Relaxed structures: Pnma Co2Si(101) on F-43m CuI(111)A

4 cells of Co2Si(101) on 8 of CuI(111)A, with [10-1] along [10-1]; the film is strained by +0.2% and −0.1% in the plane and +0.1% along its normal. The learned potential PET-MAD placed the film on the substrate, for up to three pairs of terminations. DFT then relaxed up to 6 Å on each side of the interface, with the rest of the substrate held and the rest of the film rigid, and the same atoms of each slab alone.

The interface (96 Co, 56 Cu, 56 I and 48 Si atoms), relaxed in r2SCAN+rVV10:
256
Lattice="8.4643 0 0 0 14.6605 0 0 0 48" pbc="T T F"
I 0.008 2.386 7.071
I 4.242 2.436 7.112
I 2.171 6.13 7.084
I 6.308 6.129 7.082
I 4.24 9.716 7.071
I 0.009 9.766 7.112
I 2.076 13.46 7.082
I 6.403 13.461 7.084
Cu 4.243 0.012 7.982
Cu 2.15 3.647 7.986
Cu 6.337 3.645 7.989
Cu 0.011 7.342 7.982
Cu 2.105 10.975 7.989
Cu 6.382 10.978 7.986
Cu 0.01 0.001 8.112
Cu 0.01 4.877 8.051
Cu 4.242 7.331 8.112
Cu 4.242 12.207 8.051
I 4.23 0.011 10.622
I 2.123 3.66 10.621
I 6.338 3.66 10.621
I 8.462 7.341 10.622
I 2.106 10.991 10.621
I 6.355 10.991 10.621
I 8.463 0.001 10.668
I 4.231 7.332 10.668
Cu 2.116 1.222 11.466
Cu 6.348 1.222 11.466
Cu 0 4.887 11.466
Cu 4.232 4.887 11.466
Cu 2.116 8.552 11.466
Cu 6.348 8.552 11.466
Cu 0 12.217 11.466
Cu 4.232 12.217 11.466
I 2.116 1.222 14.058
I 6.348 1.222 14.058
I 0 4.887 14.058
I 4.232 4.887 14.058
I 2.116 8.552 14.058
I 6.348 8.552 14.058
I 0 12.217 14.058
I 4.232 12.217 14.058
Cu 0 2.443 14.922
Cu 4.232 2.443 14.922
Cu 2.116 6.109 14.922
Cu 6.348 6.109 14.922
Cu 0 9.774 14.922
Cu 4.232 9.774 14.922
Cu 2.116 13.439 14.922
Cu 6.348 13.439 14.922
I 0 2.443 17.513
I 4.232 2.443 17.513
I 2.116 6.109 17.513
I 6.348 6.109 17.513
I 0 9.774 17.513
I 4.232 9.774 17.513
I 2.116 13.439 17.513
I 6.348 13.439 17.513
Cu 0 0 18.377
Cu 4.232 0 18.377
Cu 2.116 3.665 18.377
Cu 6.348 3.665 18.377
Cu 0 7.33 18.377
Cu 4.232 7.33 18.377
Cu 2.116 10.995 18.377
Cu 6.348 10.995 18.377
I 0 0 20.969
I 4.232 0 20.969
I 2.116 3.665 20.969
I 6.348 3.665 20.969
I 0 7.33 20.969
I 4.232 7.33 20.969
I 2.116 10.995 20.969
I 6.348 10.995 20.969
Cu 2.116 1.222 21.833
Cu 6.348 1.222 21.833
Cu 0 4.887 21.833
Cu 4.232 4.887 21.833
Cu 2.116 8.552 21.833
Cu 6.348 8.552 21.833
Cu 0 12.217 21.833
Cu 4.232 12.217 21.833
I 2.086 1.173 24.427
I 6.252 1.279 24.402
I 4.25 4.843 24.432
I 8.463 4.927 24.393
I 2.159 8.554 24.419
I 6.282 8.572 24.441
I 4.204 12.125 24.424
I 0.043 12.251 24.382
Cu 6.332 13.447 24.992
Cu 8.463 9.771 25.11
Cu 8.434 2.455 25.155
Cu 2.147 6.098 25.169
Cu 6.352 6.107 25.277
Cu 4.111 2.435 25.389
Cu 2.173 13.38 25.373
Cu 4.188 9.749 25.543
I 6.18 13.489 27.573
I 8.289 2.527 27.685
I 8.451 9.862 27.656
I 2.16 6.138 27.807
I 6.185 6.296 27.839
I 2.041 13.625 27.933
I 4.083 2.466 28.051
I 4.257 9.714 28.193
Cu 6.194 3.968 28.928
Cu 6.183 0.953 28.987
Cu 6.18 11.356 28.97
Cu 1.202 4.211 29.332
Cu 1.153 8.05 29.33
Cu 1.229 11.575 29.32
Co 2.92 2.487 30.342
Co 2.939 6.121 30.319
Co 2.898 9.801 30.333
Co 3.005 13.44 30.333
Co 6.338 6.088 30.618
Si 7.727 0.615 30.747
Si 7.615 7.944 30.699
Co 4.581 8.025 30.742
Co 6.356 13.474 30.655
Co 4.506 0.667 30.81
Co 4.574 4.258 30.791
Si 7.688 4.307 30.753
Co 4.568 11.577 30.821
Si 7.689 11.65 30.752
Co 6.404 2.456 30.899
Co 6.395 9.814 30.921
Co 0.504 6.146 31.041
Co 0.549 2.467 31.076
Co 0.528 9.791 31.053
Co 0.533 13.448 31.063
Si 2.146 0.622 31.304
Si 2.267 7.957 31.43
Si 2.26 4.305 31.451
Si 2.257 11.63 31.455
Si 4.554 6.142 32.06
Si 4.572 13.462 32.105
Si 4.497 2.467 32.157
Si 4.482 9.782 32.157
Co 6.229 0.593 32.516
Co 6.233 4.336 32.524
Co 6.229 7.914 32.505
Co 6.235 11.684 32.533
Co 0.431 0.643 32.83
Co 2.24 2.449 32.802
Co 0.424 4.3 32.837
Co 2.239 6.135 32.789
Co 0.417 7.974 32.818
Co 2.227 9.788 32.811
Co 0.421 11.61 32.84
Co 2.25 13.479 32.787
Si 7.543 2.466 32.998
Si 7.562 6.132 32.965
Si 7.538 9.793 32.993
Si 7.565 13.465 32.959
Co 3.892 0.622 33.339
Co 3.893 4.318 33.33
Co 3.895 7.942 33.326
Co 3.889 11.64 33.339
Co 5.573 2.47 34.171
Co 5.567 6.134 34.164
Co 5.57 9.794 34.166
Co 5.578 13.46 34.184
Si 1.941 0.633 34.547
Si 1.94 4.299 34.546
Si 1.934 7.962 34.541
Si 1.938 11.63 34.55
Co 7.249 0.633 34.714
Co 0.611 2.466 34.7
Co 7.246 4.3 34.719
Co 0.61 6.132 34.69
Co 7.243 7.962 34.712
Co 0.607 9.794 34.705
Co 7.248 11.627 34.721
Co 0.613 13.462 34.685
Co 3.224 2.467 35.028
Co 3.223 6.132 35.032
Co 3.222 9.794 35.029
Co 3.224 13.462 35.032
Si 4.951 0.636 35.354
Si 4.95 4.301 35.356
Si 4.948 7.964 35.356
Si 4.952 11.625 35.359
Si 7.239 2.465 36.105
Si 7.239 6.13 36.105
Si 7.239 9.795 36.105
Si 7.239 13.46 36.105
Co 0.518 0.632 36.448
Co 0.518 4.297 36.448
Co 0.518 7.962 36.448
Co 0.518 11.627 36.448
Co 4.94 2.467 36.735
Co 4.94 6.132 36.735
Co 4.94 9.797 36.735
Co 4.94 13.463 36.735
Co 3.13 0.635 36.792
Co 3.13 4.3 36.792
Co 3.13 7.965 36.792
Co 3.13 11.63 36.792
Si 1.815 2.466 36.929
Si 1.815 6.131 36.929
Si 1.815 9.797 36.929
Si 1.815 13.462 36.929
Co 6.609 0.632 37.238
Co 6.609 4.297 37.238
Co 6.609 7.963 37.238
Co 6.609 11.628 37.238
Co 8.325 2.467 38.106
Co 8.325 6.132 38.106
Co 8.325 9.797 38.106
Co 8.325 13.462 38.106
Si 4.668 0.634 38.499
Si 4.668 4.3 38.499
Si 4.668 7.965 38.499
Si 4.668 11.63 38.499
Co 3.341 2.467 38.639
Co 3.341 6.132 38.639
Co 3.341 9.797 38.639
Co 3.341 13.463 38.639
Co 1.511 0.633 38.69
Co 1.511 4.298 38.69
Co 1.511 7.963 38.69
Co 1.511 11.628 38.69
Co 5.984 2.467 38.922
Co 5.984 6.132 38.922
Co 5.984 9.797 38.922
Co 5.984 13.462 38.922
Si 7.63 0.634 39.235
Si 7.63 4.299 39.235
Si 7.63 7.965 39.235
Si 7.63 11.63 39.235
Si 1.72 2.466 40.255
Si 1.72 6.131 40.255
Si 1.72 9.796 40.255
Si 1.72 13.461 40.255
Co 3.233 0.633 40.414
Co 3.233 4.299 40.414
Co 3.233 7.964 40.414
Co 3.233 11.629 40.414
Co 7.72 2.468 40.59
Co 7.72 6.133 40.59
Co 7.72 9.798 40.59
Co 7.72 13.463 40.59
Co 5.846 0.634 40.651
Co 5.846 4.299 40.651
Co 5.846 7.964 40.651
Co 5.846 11.629 40.651
Si 4.556 2.467 40.771
Si 4.556 6.132 40.771
Si 4.556 9.797 40.771
Si 4.556 13.462 40.771
Co 0.627 0.633 40.968
Co 0.627 4.298 40.968
Co 0.627 7.963 40.968
Co 0.627 11.628 40.968

The strained slab of Pnma Co2Si(101) alone (96 Co and 48 Si atoms), relaxed in r2SCAN+rVV10:
144
Lattice="8.4643 0 0 0 14.6605 0 0 0 24" pbc="T T F"
Co 3.151 2.467 6.755
Co 3.152 6.132 6.755
Co 3.151 9.797 6.755
Co 3.151 13.463 6.755
Si 7.684 0.635 6.863
Si 7.683 4.3 6.864
Si 7.683 7.965 6.864
Si 7.684 11.63 6.863
Co 4.488 0.634 7.131
Co 6.382 2.467 7.099
Co 4.489 4.3 7.131
Co 6.382 6.132 7.099
Co 4.489 7.965 7.131
Co 6.382 9.797 7.099
Co 4.488 11.63 7.131
Co 6.383 13.463 7.099
Co 0.497 2.467 7.322
Co 0.497 6.132 7.322
Co 0.497 9.797 7.322
Co 0.497 13.462 7.323
Si 1.981 0.635 7.39
Si 1.983 4.3 7.393
Si 1.983 7.965 7.393
Si 1.982 11.63 7.392
Si 4.584 2.467 8.495
Si 4.584 6.132 8.495
Si 4.584 9.797 8.495
Si 4.585 13.463 8.495
Co 6.23 0.634 8.779
Co 6.23 4.3 8.779
Co 6.23 7.965 8.779
Co 6.23 11.63 8.779
Co 2.231 2.467 9.031
Co 2.231 6.132 9.032
Co 2.231 9.798 9.031
Co 2.231 13.463 9.031
Co 0.429 0.634 9.095
Co 0.429 4.3 9.095
Co 0.429 7.965 9.095
Co 0.429 11.63 9.095
Si 7.559 2.467 9.225
Si 7.558 6.132 9.225
Si 7.558 9.797 9.225
Si 7.559 13.462 9.225
Co 3.9 0.634 9.631
Co 3.899 4.3 9.631
Co 3.899 7.965 9.631
Co 3.9 11.63 9.631
Co 5.616 2.467 10.484
Co 5.616 6.132 10.484
Co 5.616 9.797 10.484
Co 5.616 13.463 10.484
Si 1.94 0.634 10.784
Si 1.94 4.3 10.784
Si 1.94 7.965 10.784
Si 1.94 11.63 10.784
Co 7.276 0.634 10.976
Co 0.622 2.467 10.953
Co 7.276 4.299 10.976
Co 0.622 6.132 10.953
Co 7.276 7.964 10.976
Co 0.622 9.797 10.953
Co 7.276 11.629 10.976
Co 0.622 13.462 10.953
Co 3.228 2.467 11.291
Co 3.228 6.133 11.291
Co 3.228 9.798 11.291
Co 3.228 13.463 11.291
Si 4.962 0.635 11.63
Si 4.961 4.3 11.63
Si 4.961 7.965 11.63
Si 4.961 11.63 11.63
Si 7.254 2.466 12.369
Si 7.254 6.131 12.369
Si 7.254 9.796 12.369
Si 7.254 13.461 12.369
Co 0.533 0.633 12.713
Co 0.533 4.298 12.713
Co 0.533 7.963 12.713
Co 0.533 11.628 12.713
Co 4.956 2.468 13
Co 4.956 6.133 13
Co 4.956 9.799 13
Co 4.956 13.464 13
Co 3.146 0.636 13.056
Co 3.146 4.301 13.056
Co 3.146 7.966 13.056
Co 3.146 11.631 13.056
Si 1.83 2.467 13.194
Si 1.83 6.133 13.194
Si 1.83 9.798 13.194
Si 1.83 13.463 13.194
Co 6.624 0.633 13.503
Co 6.624 4.298 13.503
Co 6.624 7.964 13.503
Co 6.624 11.629 13.503
Co 8.34 2.468 14.371
Co 8.34 6.133 14.371
Co 8.34 9.798 14.371
Co 8.34 13.463 14.371
Si 4.684 0.636 14.763
Si 4.684 4.301 14.763
Si 4.684 7.966 14.763
Si 4.684 11.631 14.763
Co 3.356 2.468 14.904
Co 3.356 6.133 14.904
Co 3.356 9.799 14.904
Co 3.356 13.464 14.904
Co 1.526 0.634 14.955
Co 1.526 4.299 14.955
Co 1.526 7.964 14.955
Co 1.526 11.629 14.955
Co 5.999 2.468 15.186
Co 5.999 6.133 15.186
Co 5.999 9.798 15.186
Co 5.999 13.463 15.186
Si 7.645 0.635 15.5
Si 7.645 4.301 15.5
Si 7.645 7.966 15.5
Si 7.645 11.631 15.5
Si 1.736 2.467 16.519
Si 1.736 6.132 16.519
Si 1.736 9.797 16.519
Si 1.736 13.463 16.519
Co 3.248 0.635 16.679
Co 3.248 4.3 16.679
Co 3.248 7.965 16.679
Co 3.248 11.63 16.679
Co 5.861 0.635 16.916
Co 7.736 2.469 16.854
Co 5.861 4.3 16.916
Co 7.736 6.134 16.854
Co 5.861 7.965 16.916
Co 7.736 9.799 16.854
Co 5.861 11.63 16.916
Co 7.736 13.464 16.854
Si 4.572 2.468 17.035
Si 4.572 6.133 17.035
Si 4.572 9.798 17.035
Si 4.572 13.463 17.035
Co 0.643 0.634 17.232
Co 0.643 4.299 17.232
Co 0.643 7.964 17.232
Co 0.643 11.63 17.232

The interface (96 Co, 56 Cu, 56 I and 48 Si atoms), relaxed in r2SCAN+rVV10:
256
Lattice="8.4643 0 0 0 14.6605 0 0 0 48" pbc="T T F"
I 0.008 2.386 6.998
I 4.242 2.436 7.039
I 2.171 6.13 7.012
I 6.308 6.129 7.009
I 4.24 9.716 6.998
I 0.009 9.766 7.039
I 2.076 13.46 7.009
I 6.403 13.461 7.012
Cu 4.243 0.012 7.91
Cu 2.15 3.647 7.913
Cu 6.337 3.645 7.916
Cu 0.011 7.342 7.91
Cu 2.105 10.975 7.916
Cu 6.382 10.978 7.913
Cu 0.01 0.001 8.04
Cu 0.01 4.877 7.979
Cu 4.242 7.331 8.04
Cu 4.242 12.207 7.979
I 4.23 0.011 10.55
I 2.123 3.66 10.548
I 6.338 3.66 10.549
I 8.462 7.341 10.55
I 2.106 10.991 10.549
I 6.355 10.991 10.548
I 8.463 0.001 10.595
I 4.231 7.332 10.595
Cu 2.116 1.222 11.394
Cu 6.348 1.222 11.394
Cu 0 4.887 11.394
Cu 4.232 4.887 11.394
Cu 2.116 8.552 11.394
Cu 6.348 8.552 11.394
Cu 0 12.217 11.394
Cu 4.232 12.217 11.394
I 2.116 1.222 13.985
I 6.348 1.222 13.985
I 0 4.887 13.985
I 4.232 4.887 13.985
I 2.116 8.552 13.985
I 6.348 8.552 13.985
I 0 12.217 13.985
I 4.232 12.217 13.985
Cu 0 2.443 14.849
Cu 4.232 2.443 14.849
Cu 2.116 6.109 14.849
Cu 6.348 6.109 14.849
Cu 0 9.774 14.849
Cu 4.232 9.774 14.849
Cu 2.116 13.439 14.849
Cu 6.348 13.439 14.849
I 0 2.443 17.441
I 4.232 2.443 17.441
I 2.116 6.109 17.441
I 6.348 6.109 17.441
I 0 9.774 17.441
I 4.232 9.774 17.441
I 2.116 13.439 17.441
I 6.348 13.439 17.441
Cu 0 0 18.305
Cu 4.232 0 18.305
Cu 2.116 3.665 18.305
Cu 6.348 3.665 18.305
Cu 0 7.33 18.305
Cu 4.232 7.33 18.305
Cu 2.116 10.995 18.305
Cu 6.348 10.995 18.305
I 0 0 20.896
I 4.232 0 20.896
I 2.116 3.665 20.896
I 6.348 3.665 20.896
I 0 7.33 20.896
I 4.232 7.33 20.896
I 2.116 10.995 20.896
I 6.348 10.995 20.896
Cu 2.116 1.222 21.76
Cu 6.348 1.222 21.76
Cu 0 4.887 21.76
Cu 4.232 4.887 21.76
Cu 2.116 8.552 21.76
Cu 6.348 8.552 21.76
Cu 0 12.217 21.76
Cu 4.232 12.217 21.76
I 6.396 1.231 24.299
I 4.108 4.983 24.334
I 6.398 8.54 24.285
I 4.037 12.278 24.341
I 2.075 1.155 24.37
I 8.461 4.862 24.385
I 2.105 8.408 24.362
I 8.444 12.216 24.353
Cu 4.211 2.471 24.876
Cu 4.206 9.773 24.904
Cu 6.245 13.385 24.957
Cu 6.293 6.06 25.098
Cu 0.053 9.74 25.12
Cu 0.03 2.433 25.276
Cu 1.948 13.469 25.537
Cu 1.992 6.034 25.611
I 4.396 2.584 27.401
I 4.501 9.756 27.422
I 6.242 13.667 27.558
I 6.527 6.425 27.665
I 0.272 10.091 27.677
I 0.034 2.558 27.899
I 1.578 13.696 28.218
I 2.002 5.916 28.257
Cu 6.348 4.032 28.668
Cu 6.312 11.316 28.682
Cu 0.497 7.883 28.98
Cu 3.949 13.386 29.007
Cu 2.553 2.408 29.241
Cu 2.605 9.683 29.265
Si 4.574 0.598 30.3
Si 4.58 4.237 30.265
Co 6.211 6.027 30.304
Si 4.537 7.858 30.282
Si 4.541 11.494 30.309
Co 6.224 13.356 30.307
Co 6.204 2.38 30.521
Co 6.197 9.712 30.549
Co 0.382 2.377 30.577
Co 2.334 0.449 30.68
Co 2.349 4.336 30.709
Co 0.459 6.073 30.697
Co 0.449 9.706 30.672
Co 2.314 11.61 30.749
Co 0.439 13.36 30.671
Co 2.316 7.793 30.764
Si 7.589 0.526 30.876
Si 7.594 4.24 30.902
Si 7.588 11.542 30.872
Si 7.58 7.878 30.953
Co 3.966 2.411 31.375
Co 4.024 6.045 31.447
Co 3.958 9.687 31.402
Co 4.021 13.375 31.463
Co 5.68 0.55 32.207
Si 1.911 2.385 32.233
Co 5.673 4.219 32.22
Co 5.665 7.871 32.206
Co 5.675 11.554 32.229
Si 1.968 6.042 32.388
Si 1.935 9.707 32.356
Si 1.954 13.38 32.358
Co 0.673 0.554 32.597
Co 7.363 2.382 32.608
Co 0.668 4.216 32.606
Co 7.343 6.046 32.592
Co 7.354 9.711 32.633
Co 0.664 11.54 32.61
Co 7.35 13.379 32.572
Co 0.673 7.878 32.655
Co 3.245 0.574 32.941
Co 3.247 4.188 32.959
Co 3.261 7.882 32.979
Co 3.26 11.533 32.964
Si 5.049 2.382 33.349
Si 5.069 6.041 33.395
Si 5.059 9.709 33.361
Si 5.082 13.382 33.398
Si 7.336 0.547 34.013
Si 7.326 4.209 34.02
Si 7.315 7.875 34.029
Si 7.325 11.553 34.025
Co 0.589 2.382 34.332
Co 0.574 13.378 34.335
Co 0.571 6.04 34.35
Co 0.58 9.717 34.358
Co 5.005 0.559 34.703
Co 3.199 2.379 34.711
Co 5.004 4.202 34.711
Co 3.184 6.041 34.702
Co 5.006 7.881 34.71
Co 3.194 9.711 34.708
Co 5.003 11.541 34.713
Co 3.184 13.381 34.691
Si 1.863 0.552 34.866
Si 1.863 4.207 34.871
Si 1.86 7.878 34.879
Si 1.863 11.546 34.873
Co 6.689 2.377 35.201
Co 6.684 6.04 35.201
Co 6.684 9.714 35.204
Co 6.687 13.383 35.202
Co 8.349 0.549 36.071
Co 8.349 4.214 36.071
Co 8.349 7.879 36.071
Co 8.349 11.544 36.071
Si 4.715 2.38 36.416
Si 4.715 6.045 36.416
Si 4.715 9.711 36.416
Si 4.715 13.376 36.416
Co 3.399 0.548 36.579
Co 1.574 2.38 36.594
Co 3.399 4.213 36.579
Co 1.574 6.045 36.594
Co 3.399 7.878 36.579
Co 1.574 9.71 36.594
Co 3.399 11.543 36.579
Co 1.574 13.375 36.594
Co 6.007 0.547 36.907
Co 6.007 4.212 36.907
Co 6.007 7.877 36.907
Co 6.007 11.543 36.907
Si 7.75 2.381 37.231
Si 7.75 6.046 37.231
Si 7.75 9.711 37.231
Si 7.75 13.377 37.231
Si 1.557 0.547 37.947
Si 1.557 4.212 37.947
Si 1.557 7.877 37.947
Si 1.557 11.543 37.947
Co 3.303 2.381 38.328
Co 3.303 6.046 38.328
Co 3.303 9.711 38.328
Co 3.303 13.376 38.328
Co 7.712 0.548 38.635
Co 5.941 2.379 38.649
Co 7.712 4.214 38.635
Co 5.941 6.045 38.649
Co 7.712 7.879 38.635
Co 5.941 9.71 38.649
Co 7.712 11.544 38.635
Co 5.941 13.375 38.649
Si 4.598 0.548 38.827
Si 4.598 4.213 38.827
Si 4.598 7.878 38.827
Si 4.598 11.543 38.827
Co 0.889 2.381 39.097
Co 0.889 6.046 39.097
Co 0.889 9.711 39.097
Co 0.889 13.376 39.097
Co 2.611 0.548 39.954
Co 2.611 4.214 39.954
Co 2.611 7.879 39.954
Co 2.611 11.544 39.954
Co 4.309 2.38 40.445
Si 7.427 2.381 40.445
Co 4.309 6.045 40.445
Si 7.427 6.046 40.445
Co 4.309 9.71 40.445
Si 7.427 9.711 40.445
Co 4.309 13.375 40.445
Si 7.427 13.376 40.445
Co 6.136 0.549 40.458
Co 6.136 4.214 40.458
Co 6.136 7.879 40.458
Co 6.136 11.544 40.458
Co 0.352 0.547 40.763
Co 0.352 4.212 40.763
Co 0.352 7.877 40.763
Co 0.352 11.542 40.763
Si 2.023 2.381 41.05
Si 2.023 6.046 41.05
Si 2.023 9.711 41.05
Si 2.023 13.376 41.05

The strained slab of Pnma Co2Si(101) alone (96 Co and 48 Si atoms), relaxed in r2SCAN+rVV10:
144
Lattice="8.4643 0 0 0 14.6605 0 0 0 24" pbc="T T F"
Si 4.576 0.544 6.574
Si 4.576 4.209 6.574
Si 4.575 7.875 6.574
Si 4.576 11.54 6.574
Co 6.26 2.377 6.864
Co 6.26 6.043 6.864
Co 6.26 9.707 6.864
Co 6.26 13.373 6.864
Si 7.66 0.544 7.119
Si 7.66 4.21 7.12
Si 7.66 7.875 7.12
Si 7.66 11.54 7.12
Co 2.273 0.544 7.172
Co 0.494 2.377 7.173
Co 2.272 4.209 7.172
Co 0.494 6.042 7.173
Co 2.272 7.875 7.172
Co 0.494 9.707 7.173
Co 2.272 11.541 7.172
Co 0.494 13.372 7.173
Co 4.003 2.377 7.678
Co 4.003 6.042 7.678
Co 4.003 9.708 7.678
Co 4.004 13.373 7.678
Co 5.712 0.544 8.545
Co 5.712 4.21 8.545
Co 5.712 7.875 8.545
Co 5.712 11.54 8.545
Si 2.007 2.377 8.792
Si 2.007 6.042 8.793
Si 2.007 9.707 8.792
Si 2.007 13.373 8.792
Co 0.667 0.544 9.002
Co 7.348 2.377 8.988
Co 0.667 4.21 9.003
Co 7.348 6.042 8.988
Co 0.667 7.875 9.003
Co 7.348 9.707 8.988
Co 0.667 11.54 9.003
Co 7.349 13.372 8.988
Co 3.309 0.544 9.308
Co 3.309 4.21 9.307
Co 3.309 7.875 9.307
Co 3.309 11.54 9.307
Si 5.038 2.377 9.682
Si 5.038 6.042 9.682
Si 5.038 9.707 9.682
Si 5.038 13.372 9.682
Si 7.313 0.544 10.39
Si 7.313 4.21 10.39
Si 7.313 7.875 10.39
Si 7.313 11.54 10.39
Co 0.573 2.377 10.72
Co 0.573 6.042 10.721
Co 0.573 9.707 10.72
Co 0.573 13.373 10.72
Co 5.022 0.544 11.054
Co 3.197 2.377 11.058
Co 5.022 4.21 11.053
Co 3.197 6.042 11.057
Co 5.022 7.875 11.053
Co 3.197 9.707 11.058
Co 5.022 11.54 11.054
Co 3.197 13.372 11.058
Si 1.872 0.544 11.224
Si 1.872 4.21 11.224
Si 1.872 7.875 11.224
Si 1.872 11.54 11.224
Co 6.685 2.377 11.571
Co 6.685 6.042 11.571
Co 6.685 9.707 11.571
Co 6.685 13.373 11.571
Co 8.358 0.545 12.429
Co 8.358 4.211 12.429
Co 8.358 7.876 12.429
Co 8.358 11.541 12.429
Si 4.724 2.377 12.775
Si 4.724 6.042 12.775
Si 4.724 9.707 12.775
Si 4.724 13.372 12.775
Co 3.408 0.544 12.938
Co 3.408 4.209 12.938
Co 3.408 7.874 12.938
Co 3.408 11.54 12.938
Co 1.583 2.376 12.952
Co 1.583 6.041 12.952
Co 1.583 9.707 12.952
Co 1.583 13.372 12.952
Co 6.016 0.544 13.265
Co 6.016 4.209 13.265
Co 6.016 7.874 13.265
Co 6.016 11.539 13.265
Si 7.759 2.378 13.59
Si 7.759 6.043 13.59
Si 7.759 9.708 13.59
Si 7.759 13.373 13.59
Si 1.566 0.544 14.305
Si 1.566 4.209 14.305
Si 1.566 7.874 14.305
Si 1.566 11.539 14.305
Co 3.312 2.377 14.687
Co 3.312 6.042 14.687
Co 3.312 9.707 14.687
Co 3.312 13.372 14.687
Co 7.721 0.545 14.994
Co 5.95 2.376 15.007
Co 7.721 4.21 14.994
Co 5.95 6.041 15.007
Co 7.721 7.875 14.994
Co 5.95 9.706 15.007
Co 7.721 11.54 14.994
Co 5.95 13.371 15.007
Si 4.607 0.544 15.185
Si 4.607 4.209 15.185
Si 4.607 7.874 15.185
Si 4.607 11.54 15.185
Co 0.899 2.377 15.455
Co 0.899 6.042 15.455
Co 0.899 9.707 15.455
Co 0.899 13.372 15.455
Co 2.62 0.545 16.312
Co 2.62 4.21 16.312
Co 2.62 7.875 16.312
Co 2.62 11.54 16.312
Co 6.145 0.545 16.816
Co 4.318 2.377 16.803
Si 7.436 2.377 16.803
Co 6.145 4.21 16.816
Co 4.318 6.042 16.803
Si 7.436 6.043 16.803
Co 6.145 7.875 16.816
Co 4.318 9.707 16.803
Si 7.436 9.708 16.803
Co 6.145 11.541 16.816
Co 4.318 13.372 16.803
Si 7.436 13.373 16.803
Co 0.361 0.543 17.121
Co 0.361 4.208 17.121
Co 0.361 7.873 17.121
Co 0.361 11.539 17.121
Si 2.032 2.377 17.408
Si 2.032 6.043 17.408
Si 2.032 9.708 17.408
Si 2.032 13.373 17.408
